Relaxed structures: Fm-3m HfN(100) on C2/c Pd5B2(201)

9 cells of HfN(100) on 2 of Pd5B2(201), with [011] along [1-1-2]; the film is strained by +1.1% and −4.4% in the plane and +0.7% along its normal. The learned potential PET-MAD placed the film on the substrate, for up to three pairs of terminations. DFT then relaxed up to 6 Å on each side of the interface, with the rest of the substrate held and the rest of the film rigid, and the same atoms of each slab alone.

The interface (24 B, 54 Hf, 54 N and 60 Pd atoms), relaxed in r2SCAN+rVV10:
192
Lattice="2.4813 8.9328 0 -9.9254 0 0 0 0 38.4" pbc="T T F"
Pd -5.471 3.901 7.057
Pd -0.508 3.901 7.057
Pd -7.952 5.43 7.363
Pd -2.989 5.43 7.363
Pd -7.191 1.619 7.49
Pd -2.228 1.619 7.49
Pd -5.509 6.899 7.45
Pd -0.547 6.899 7.45
B -8.532 0.018 7.648
B -3.57 0.018 7.648
B -8.578 3.489 7.779
B -3.616 3.489 7.779
Pd -3.021 8.304 7.795
Pd 1.942 8.304 7.795
Pd -4.582 1.811 8.711
Pd 0.381 1.811 8.711
B -3.938 6.699 8.864
B 1.025 6.699 8.864
Pd -7.174 3.595 9.36
Pd -2.212 3.595 9.36
Pd -4.7 4.857 9.447
Pd 0.263 4.857 9.447
Pd -5.205 8.615 9.502
Pd -0.242 8.615 9.502
B -6.476 1.606 9.599
B -1.513 1.606 9.599
Pd -7.062 6.458 9.933
Pd -2.1 6.458 9.933
Pd -5.364 0.105 10.812
Pd -0.402 0.105 10.812
B -5.982 4.967 11.154
B -1.019 4.967 11.154
Pd -7.776 1.658 11.314
Pd -2.813 1.658 11.314
Pd -5.306 2.922 11.352
Pd -0.343 2.922 11.352
Pd -4.605 6.715 11.375
Pd 0.358 6.715 11.375
B -5.955 8.559 11.596
B -0.992 8.559 11.596
Pd -7.901 4.496 11.896
Pd -2.939 4.496 11.896
Pd -6.996 7.047 12.744
Pd -1.996 7.035 12.745
B -8.944 2.98 13.023
B -3.994 2.967 13.025
Pd -9.554 0.972 13.331
Pd -4.595 0.965 13.314
Pd -5.317 4.756 13.285
Pd -0.345 4.816 13.315
Pd 0.365 8.64 13.301
Pd -4.575 8.665 13.255
B -3.932 6.603 13.441
B 1.003 6.604 13.477
Pd -7.045 2.562 13.855
Pd -2.094 2.571 13.856
Pd -2.911 5.113 14.722
Pd -7.853 5.108 14.761
B -5.989 0.997 14.927
B -1.064 1.013 14.881
Pd -5.334 6.714 15.051
Pd -4.694 2.864 15.2
Pd 0.255 2.923 15.194
Pd -2.733 7.979 15.239
Pd -0.248 6.706 15.268
Pd 2.188 8.027 15.305
B -5.93 4.723 15.523
B -0.976 4.748 15.526
Pd -7.809 0.812 15.961
Pd -2.83 0.774 16.025
B -1.381 8.025 16.871
B -6.431 8.157 16.94
B -8.761 2.583 17.043
Pd -6.833 3.243 17.045
Pd -1.929 3.28 16.968
B -3.839 2.519 17.113
Pd -4.395 4.695 17.109
Pd -5.261 0.933 17.242
Pd 0.592 4.713 17.215
Pd -6.9 6.108 17.244
Pd -2.007 6.059 17.239
Pd -0.244 1.039 17.254
Pd -4.421 7.51 17.378
Pd 0.601 7.664 17.702
Hf -3.003 1.163 19.231
Hf 0.838 3.049 19.477
Hf -2.224 4.137 19.578
Hf -5.261 5.161 19.581
Hf -6.038 2.146 19.664
Hf 1.658 6.014 19.723
Hf -1.396 7.103 19.729
Hf 0.023 0.091 19.759
Hf -4.403 8.111 19.811
N -4.871 0.152 19.943
N 0.536 8.1 19.921
N -7.971 1.125 19.959
N -1.151 2.128 19.954
N -4.111 3.113 19.955
N -7.173 4.086 19.996
N -0.282 5.054 19.984
N -3.327 6.092 20.022
N -6.345 7.09 20.019
N -0.001 0.139 22.032
N -6.054 2.118 22.029
N 1.651 6.086 22.036
N -1.373 7.075 22.034
N -3.024 1.133 22.131
Hf -1.12 2.129 22.114
Hf -4.121 3.109 22.132
N 0.824 3.103 22.067
N -2.208 4.106 22.061
N -5.237 5.091 22.057
N -4.401 8.086 22.058
Hf -4.934 0.154 22.165
Hf -8 1.15 22.169
Hf -7.166 4.095 22.164
Hf -0.269 5.068 22.154
Hf -3.302 6.075 22.18
Hf -6.335 7.066 22.199
Hf 0.537 8.089 22.159
Hf 0.004 0.134 24.371
Hf -3.03 1.125 24.413
Hf -6.065 2.12 24.379
Hf 0.83 3.112 24.398
Hf -2.205 4.107 24.398
Hf -5.24 5.103 24.393
Hf 1.656 6.087 24.378
Hf -1.378 7.085 24.377
Hf -4.408 8.073 24.378
N -4.956 0.14 24.482
N -7.996 1.131 24.49
N -1.106 2.12 24.468
N -4.129 3.109 24.472
N -7.168 4.104 24.493
N -0.275 5.096 24.482
N -3.308 6.086 24.497
N -6.341 7.083 24.508
N 0.551 8.081 24.469
Hf -4.962 0.136 26.704
N 0.001 0.136 26.704
Hf -7.995 1.129 26.704
N -3.032 1.129 26.704
N -6.065 2.121 26.704
Hf -1.102 2.121 26.704
Hf -4.135 3.114 26.704
N 0.828 3.114 26.704
Hf -7.167 4.106 26.704
N -2.205 4.106 26.704
N -5.237 5.099 26.704
Hf -0.275 5.099 26.704
Hf -3.307 6.092 26.704
N 1.655 6.092 26.704
Hf -6.34 7.084 26.704
N -1.378 7.084 26.704
N -4.41 8.077 26.704
Hf 0.552 8.077 26.704
N -4.961 0.134 28.981
Hf 0 0.135 28.967
N -7.994 1.127 28.981
Hf -3.033 1.128 28.967
Hf -6.065 2.12 28.967
N -1.101 2.119 28.981
N -4.134 3.112 28.981
Hf 0.827 3.113 28.967
N -7.167 4.104 28.981
Hf -2.205 4.105 28.967
Hf -5.238 5.098 28.967
N -0.274 5.097 28.981
N -3.307 6.09 28.981
Hf 1.654 6.09 28.967
N -6.339 7.082 28.981
Hf -1.378 7.083 28.967
Hf -4.411 8.075 28.967
N 0.553 8.075 28.981
Hf -4.959 0.136 31.138
Hf -7.992 1.128 31.138
Hf -1.099 2.121 31.138
Hf -4.132 3.113 31.138
Hf -7.165 4.106 31.138
Hf -0.272 5.098 31.138
Hf -3.305 6.091 31.138
Hf -6.338 7.083 31.138
Hf 0.555 8.076 31.138
N 0.004 0.135 31.359
N -3.029 1.127 31.359
N -6.062 2.12 31.359
N 0.831 3.112 31.359
N -2.202 4.105 31.359
N -5.234 5.097 31.359
N 1.658 6.09 31.359
N -1.375 7.082 31.359
N -4.407 8.075 31.359

The strained slab of Fm-3m HfN(100) alone (54 Hf and 54 N atoms), relaxed in r2SCAN+rVV10:
108
Lattice="2.4813 8.9328 0 -9.9254 0 0 0 0 25.6" pbc="T T F"
N -4.975 0.145 7.046
N -8.008 1.136 7.045
N -1.116 2.13 7.046
N -4.148 3.121 7.046
N -7.181 4.115 7.046
N -0.288 5.106 7.046
N -3.321 6.1 7.045
N -6.354 7.092 7.046
N 0.539 8.085 7.045
Hf -0.013 0.145 7.236
Hf -3.045 1.137 7.236
Hf -6.078 2.13 7.236
Hf 0.815 3.121 7.236
Hf -2.218 4.115 7.236
Hf -5.251 5.107 7.236
Hf 1.642 6.1 7.236
Hf -1.391 7.092 7.236
Hf -4.424 8.085 7.236
N -0.011 0.143 9.344
N -3.047 1.14 9.344
N -6.076 2.127 9.344
N 0.813 3.126 9.344
N -2.216 4.112 9.344
N -5.252 5.11 9.344
N 1.643 6.098 9.344
N -1.391 7.093 9.344
N -4.424 8.086 9.344
Hf -4.974 0.143 9.445
Hf -8.009 1.14 9.446
Hf -1.114 2.127 9.446
Hf -4.15 3.125 9.446
Hf -7.179 4.112 9.446
Hf -0.289 5.11 9.446
Hf -3.32 6.098 9.445
Hf -6.354 7.093 9.446
Hf 0.539 8.085 9.445
Hf -0.013 0.145 11.591
Hf -3.045 1.136 11.592
Hf -6.079 2.131 11.591
Hf 0.816 3.121 11.591
Hf -2.219 4.116 11.592
Hf -5.25 5.106 11.591
Hf 1.642 6.101 11.592
Hf -1.391 7.092 11.591
Hf -4.423 8.085 11.592
N -4.976 0.146 11.732
N -8.007 1.136 11.733
N -1.116 2.131 11.732
N -4.147 3.121 11.733
N -7.182 4.117 11.733
N -0.287 5.106 11.732
N -3.321 6.101 11.733
N -6.354 7.092 11.732
N 0.539 8.085 11.733
Hf -4.975 0.145 13.93
N -0.012 0.145 13.93
Hf -8.008 1.137 13.93
N -3.045 1.137 13.93
N -6.078 2.13 13.93
Hf -1.115 2.13 13.93
Hf -4.148 3.122 13.93
N 0.815 3.122 13.93
Hf -7.181 4.115 13.93
N -2.218 4.115 13.93
N -5.25 5.107 13.93
Hf -0.288 5.107 13.93
Hf -3.321 6.1 13.93
N 1.642 6.1 13.93
Hf -6.353 7.093 13.93
N -1.391 7.093 13.93
N -4.423 8.085 13.93
Hf 0.539 8.085 13.93
N -4.974 0.143 16.207
Hf -0.013 0.143 16.193
N -8.007 1.135 16.207
Hf -3.046 1.136 16.193
Hf -6.079 2.128 16.193
N -1.114 2.128 16.207
N -4.147 3.12 16.207
Hf 0.814 3.121 16.193
N -7.18 4.113 16.207
Hf -2.219 4.114 16.193
Hf -5.251 5.106 16.193
N -0.287 5.105 16.207
N -3.32 6.098 16.207
Hf 1.641 6.099 16.193
N -6.353 7.09 16.207
Hf -1.392 7.091 16.193
Hf -4.424 8.084 16.193
N 0.54 8.083 16.207
Hf -4.972 0.144 18.364
Hf -8.005 1.137 18.364
Hf -1.113 2.129 18.364
Hf -4.145 3.122 18.364
Hf -7.178 4.114 18.364
Hf -0.285 5.107 18.364
Hf -3.318 6.099 18.364
Hf -6.351 7.092 18.364
Hf 0.542 8.084 18.364
N -0.009 0.143 18.585
N -3.042 1.136 18.585
N -6.075 2.128 18.585
N 0.818 3.121 18.585
N -2.215 4.113 18.585
N -5.248 5.106 18.585
N 1.645 6.098 18.585
N -1.388 7.091 18.585
N -4.42 8.083 18.585

The interface (24 B, 54 Hf, 54 N and 60 Pd atoms), relaxed in r2SCAN+rVV10:
192
Lattice="2.4813 8.9328 0 -9.9254 0 0 0 0 38.4" pbc="T T F"
Pd -7.891 5.455 7.111
Pd -2.929 5.455 7.111
Pd -5.521 7.062 7.088
Pd -0.558 7.062 7.088
Pd -7.245 1.705 7.208
Pd -2.282 1.705 7.208
B -8.598 0.14 7.341
B -3.635 0.14 7.341
Pd -3.061 8.361 7.508
Pd 1.902 8.361 7.508
B -8.569 3.557 7.583
B -3.606 3.557 7.583
Pd -4.677 1.93 8.291
Pd 0.286 1.93 8.291
B -3.983 6.704 8.519
B 0.98 6.704 8.519
Pd -4.866 4.841 8.86
Pd 0.097 4.841 8.86
Pd -7.263 3.622 9.142
Pd -2.301 3.622 9.142
Pd -5.257 8.677 9.194
Pd -0.294 8.677 9.194
B -6.496 1.648 9.318
B -1.533 1.648 9.318
Pd -7.098 6.491 9.606
Pd -2.135 6.491 9.606
Pd -5.376 0.132 10.448
Pd -0.413 0.132 10.448
B -5.99 4.969 10.761
B -1.027 4.969 10.761
Pd -7.749 1.673 11.032
Pd -2.786 1.673 11.032
Pd -5.249 2.969 10.958
Pd -0.286 2.969 10.958
Pd -4.628 6.676 10.965
Pd 0.334 6.676 10.965
B -5.981 8.581 11.277
B -1.018 8.581 11.277
Pd -7.889 4.535 11.611
Pd -2.926 4.535 11.611
Pd -6.995 7.077 12.409
Pd -2.006 7.059 12.419
B -8.967 3.033 12.745
B -3.943 2.979 12.674
Pd -5.322 4.823 12.907
Pd -0.363 4.809 12.931
Pd -4.565 8.581 12.876
Pd 0.395 8.598 12.885
Pd -9.59 1.027 12.983
Pd -4.6 0.993 12.991
B -3.946 6.548 13.097
B 0.972 6.571 13.101
Pd -2.007 2.579 13.48
Pd -7.037 2.616 13.561
B -6.139 0.899 14.433
Pd -2.888 5.109 14.445
Pd -7.896 5.16 14.438
B -0.975 1.051 14.657
Pd -4.623 3.044 14.817
Pd -5.303 6.671 14.823
Pd -0.338 6.629 14.897
Pd 2.134 7.964 14.949
Pd 0.225 3.017 14.966
Pd -2.804 7.915 14.96
B -5.956 4.708 15.094
Pd -8.08 0.644 15.262
Pd -2.926 0.702 15.307
B -1.115 4.741 15.464
Pd -5.624 1.177 16.446
B -1.271 7.992 16.422
Pd -7.032 3.568 16.663
Pd -2.087 3.276 16.791
B -6.478 8.304 16.768
Pd -0.465 1.04 16.868
B -4.112 2.676 16.86
B -9.021 2.774 16.963
Pd -4.52 4.759 16.95
Pd 0.417 4.791 17.066
Pd -2.043 6.117 17.077
Pd -6.939 6.277 17.064
Pd -4.458 7.628 17.244
Pd 0.62 7.6 17.288
Pd -3.49 0.793 17.844
Pd -7.841 1.258 17.837
Hf -5.225 2.748 19.233
Hf -1.396 4.649 19.398
Hf -8.292 3.647 19.548
Hf -4.443 5.698 19.511
Hf -7.481 6.637 19.602
Hf -0.55 7.607 19.714
Hf -3.611 8.652 19.672
Hf -2.178 1.725 19.849
Hf -9.171 0.665 19.908
N -4.197 0.728 19.927
N -7.094 1.723 19.932
N -3.337 3.692 19.94
N -6.354 4.647 19.901
N -2.497 6.641 19.907
N -0.293 2.705 19.965
N 0.516 5.622 19.954
N -5.576 7.636 19.997
N 1.38 8.619 19.989
N -2.229 1.696 22.047
N -8.283 3.67 22.016
N -4.434 5.662 22.023
N -7.465 6.634 22.033
N -0.574 7.642 22.004
N -3.607 8.633 22.001
N -9.11 0.708 22.07
Hf -4.178 0.718 22.14
Hf -7.156 1.707 22.134
N -5.25 2.691 22.103
Hf -3.35 3.708 22.109
Hf -6.353 4.652 22.1
N -1.407 4.672 22.052
Hf 0.533 5.638 22.134
Hf -2.495 6.635 22.128
Hf -0.303 2.727 22.172
Hf -5.52 7.61 22.16
Hf 1.358 8.607 22.194
Hf -0.571 7.641 24.348
Hf -9.114 0.694 24.355
N -7.186 1.698 24.45
Hf -2.224 1.691 24.353
Hf -5.259 2.685 24.393
Hf -8.291 3.683 24.366
N -6.356 4.665 24.446
Hf -1.399 4.674 24.379
Hf -4.433 5.667 24.374
Hf -7.466 6.653 24.369
Hf -3.602 8.64 24.355
N -4.158 0.706 24.453
N -0.293 2.685 24.476
N -3.334 3.68 24.452
N 0.53 5.661 24.466
N -2.502 6.652 24.455
N -5.532 7.642 24.473
N 1.357 8.64 24.491
N -9.118 0.701 26.682
Hf -4.155 0.701 26.682
Hf -7.188 1.693 26.682
N -2.225 1.693 26.682
N -5.258 2.686 26.682
Hf -0.295 2.686 26.682
N -8.291 3.678 26.682
Hf -3.328 3.678 26.682
Hf -6.361 4.671 26.682
N -1.398 4.671 26.682
N -4.431 5.663 26.682
Hf 0.532 5.663 26.682
N -7.464 6.656 26.682
Hf -2.501 6.656 26.682
Hf -5.534 7.648 26.682
N -0.571 7.648 26.682
N -3.604 8.641 26.682
Hf 1.359 8.641 26.682
Hf -9.119 0.699 28.945
Hf -2.226 1.692 28.945
Hf -5.259 2.684 28.945
Hf -8.292 3.677 28.945
Hf -1.399 4.669 28.945
Hf -4.432 5.662 28.945
Hf -7.465 6.654 28.945
Hf -0.572 7.647 28.945
Hf -3.605 8.639 28.945
N -4.154 0.699 28.959
N -7.187 1.691 28.959
N -0.295 2.684 28.959
N -3.327 3.676 28.959
N -6.36 4.669 28.959
N 0.533 5.661 28.959
N -2.5 6.654 28.959
N -5.533 7.646 28.959
N 1.36 8.639 28.959
Hf -4.153 0.7 31.116
Hf -7.186 1.692 31.116
Hf -0.293 2.685 31.116
Hf -3.326 3.677 31.116
Hf -6.359 4.67 31.116
Hf 0.534 5.663 31.116
Hf -2.499 6.655 31.116
Hf -5.531 7.647 31.116
Hf 1.361 8.64 31.116
N -9.115 0.699 31.337
N -2.222 1.692 31.337
N -5.255 2.684 31.337
N -8.288 3.677 31.337
N -1.395 4.669 31.337
N -4.428 5.662 31.337
N -7.461 6.654 31.337
N -0.568 7.647 31.337
N -3.601 8.639 31.337

The interface (24 B, 54 Hf, 54 N and 60 Pd atoms), relaxed in r2SCAN+rVV10:
192
Lattice="2.4813 8.9328 0 -9.9254 0 0 0 0 38.4" pbc="T T F"
Pd -9.289 1.421 6.81
Pd -4.326 1.421 6.81
Pd -5.368 3.898 7.549
Pd -0.405 3.898 7.549
Pd -7.868 5.337 7.842
Pd -2.905 5.337 7.842
Pd -5.383 6.84 7.871
Pd -0.42 6.84 7.871
B -5.842 8.913 7.907
B -0.879 8.913 7.907
Pd -6.91 1.601 8.064
Pd -1.947 1.601 8.064
B -8.42 3.303 8.051
B -3.458 3.303 8.051
Pd -2.844 8.251 8.375
Pd 2.119 8.251 8.375
B -3.871 6.657 9.316
B 1.092 6.657 9.316
Pd -9.382 1.929 9.453
Pd -4.42 1.929 9.453
Pd -7.117 3.604 9.863
Pd -2.154 3.604 9.863
Pd -5.186 8.575 9.923
Pd -0.224 8.575 9.923
Pd -4.646 4.856 9.97
Pd 0.317 4.856 9.97
B -6.393 1.618 10.169
B -1.43 1.618 10.169
Pd -7.036 6.439 10.454
Pd -2.073 6.439 10.454
Pd -5.381 0.064 11.341
Pd -0.419 0.064 11.341
B -5.967 4.949 11.645
B -1.005 4.949 11.645
Pd -7.784 1.623 11.805
Pd -2.822 1.623 11.805
Pd -5.321 2.917 11.895
Pd -0.358 2.917 11.895
Pd -4.601 6.723 11.894
Pd 0.362 6.723 11.894
B -5.927 8.521 12.042
B -0.964 8.521 12.042
Pd -7.903 4.487 12.394
Pd -2.94 4.487 12.394
Pd -2.027 7.024 13.202
Pd -6.987 7.037 13.265
B -8.899 2.928 13.473
B -3.966 2.951 13.521
Pd -9.578 0.934 13.824
Pd -4.603 0.929 13.802
Pd -5.331 4.859 13.843
Pd -0.333 4.857 13.817
Pd -4.634 8.627 13.819
Pd 0.334 8.597 13.854
B -3.971 6.612 13.996
B 1.017 6.596 14.025
Pd -2.071 2.504 14.339
Pd -7.061 2.55 14.407
Pd -2.89 5.085 15.131
B -6.043 0.916 15.343
Pd -7.873 5.118 15.289
B -1.046 0.955 15.411
Pd -4.674 2.874 15.616
Pd 0.302 2.93 15.624
Pd -2.702 7.924 15.696
Pd -7.672 7.979 15.805
Pd -0.193 6.69 15.893
Pd -5.146 6.768 15.892
B -5.942 4.739 15.99
B -0.952 4.726 15.957
Pd -2.771 0.571 16.613
Pd -7.771 0.712 16.584
Pd -2.038 3.192 17.173
B -8.736 2.517 17.434
Pd -6.849 3.262 17.443
B -1.439 7.936 17.391
Pd -5.255 0.921 17.517
Pd -4.433 4.682 17.539
B -6.38 8.074 17.466
Pd -0.305 1.044 17.646
B -3.925 2.51 17.583
Pd -2.139 6.006 17.611
Pd -7.008 6.069 17.718
Pd 0.353 4.521 17.825
Hf -4.418 7.591 19.268
Hf -2.994 0.652 19.476
Hf -2.175 3.631 19.833
Hf -9.023 2.59 19.901
Hf -7.34 8.516 19.908
Hf -6 1.602 20.012
Hf -5.213 4.643 20.029
Hf -8.213 5.588 20.039
Hf -1.342 6.664 20.028
N 0.595 7.613 20.134
N -7.895 0.585 20.182
N -1.111 1.638 20.157
N -4.057 2.607 20.235
N -0.221 4.596 20.161
N -3.299 5.647 20.202
N -6.176 6.607 20.225
N -2.458 8.561 20.194
N -7.115 3.596 20.263
N -6.013 1.623 22.307
Hf -1.068 1.624 22.342
N -9.057 2.6 22.26
N -2.158 3.623 22.284
N -5.186 4.596 22.316
N -8.221 5.609 22.268
N -1.329 6.59 22.293
N -7.397 8.575 22.264
Hf -7.94 0.608 22.379
N -2.993 0.631 22.366
Hf -4.055 2.599 22.39
Hf -7.131 3.6 22.433
Hf -0.226 4.587 22.401
Hf -3.269 5.617 22.385
Hf -6.274 6.602 22.413
N -4.356 7.587 22.436
Hf 0.587 7.616 22.379
Hf -2.447 8.578 22.36
Hf -6.028 1.635 24.631
Hf -9.063 2.627 24.612
Hf -2.158 3.609 24.626
Hf -5.197 4.606 24.631
Hf -8.227 5.59 24.605
Hf -1.331 6.587 24.612
Hf -7.405 8.578 24.612
N -7.951 0.629 24.71
Hf -2.985 0.639 24.656
N -1.066 1.626 24.698
N -4.089 2.616 24.709
N -7.125 3.61 24.736
N -0.24 4.611 24.713
N -3.27 5.604 24.711
N -6.293 6.598 24.721
Hf -4.371 7.583 24.672
N 0.59 7.59 24.705
N -2.439 8.576 24.698
Hf -7.955 0.637 26.939
N -2.992 0.637 26.939
N -6.025 1.629 26.939
Hf -1.062 1.629 26.939
N -9.058 2.622 26.939
Hf -4.095 2.622 26.939
Hf -7.128 3.615 26.939
N -2.165 3.615 26.939
N -5.198 4.607 26.939
Hf -0.235 4.607 26.939
N -8.231 5.6 26.939
Hf -3.268 5.6 26.939
Hf -6.301 6.592 26.939
N -1.338 6.592 26.939
N -4.371 7.585 26.939
Hf 0.592 7.585 26.939
N -7.404 8.577 26.939
Hf -2.441 8.577 26.939
N -7.954 0.635 29.216
Hf -2.993 0.636 29.202
Hf -6.026 1.628 29.202
N -1.061 1.627 29.216
Hf -9.059 2.621 29.202
N -4.094 2.62 29.216
N -7.127 3.613 29.216
Hf -2.166 3.613 29.202
Hf -5.199 4.606 29.202
N -0.234 4.605 29.216
Hf -8.232 5.598 29.202
N -3.267 5.598 29.216
N -6.3 6.59 29.216
Hf -1.339 6.591 29.202
Hf -4.372 7.583 29.202
N 0.593 7.583 29.216
Hf -7.404 8.576 29.202
N -2.44 8.575 29.216
Hf -7.952 0.636 31.373
Hf -1.06 1.629 31.373
Hf -4.093 2.621 31.373
Hf -7.125 3.614 31.373
Hf -0.233 4.606 31.373
Hf -3.266 5.599 31.373
Hf -6.298 6.591 31.373
Hf 0.594 7.584 31.373
Hf -2.438 8.576 31.373
N -2.989 0.635 31.594
N -6.022 1.628 31.594
N -9.055 2.621 31.594
N -2.162 3.613 31.594
N -5.195 4.606 31.594
N -8.228 5.598 31.594
N -1.335 6.591 31.594
N -4.368 7.583 31.594
N -7.401 8.576 31.594
